Relaxed crystal structures

Mn2AlSi2 (C2/m), relaxed in r2SCAN:
{"group": "C2/m", "cell": {"a": 12.355, "b": 4.043, "c": 2.617, "beta": 91.82}, "sites": [["Mn", "4i", 0.1769, 0, 0.528], ["Al", "2a", 0, 0, 0], ["Si", "4i", 0.3525, 0, 0.9902]]}

CaMnFeSi2 (I-4m2), relaxed in r2SCAN:
{"group": "I-4m2", "cell": {"a": 3.95, "c": 10.498}, "sites": [["Ca", "2a", 0, 0, 0], ["Mn", "2c", 0, 0.5, 0.25], ["Fe", "2d", 0, 0.5, 0.75], ["Si", "4e", 0, 0, 0.3815]]}
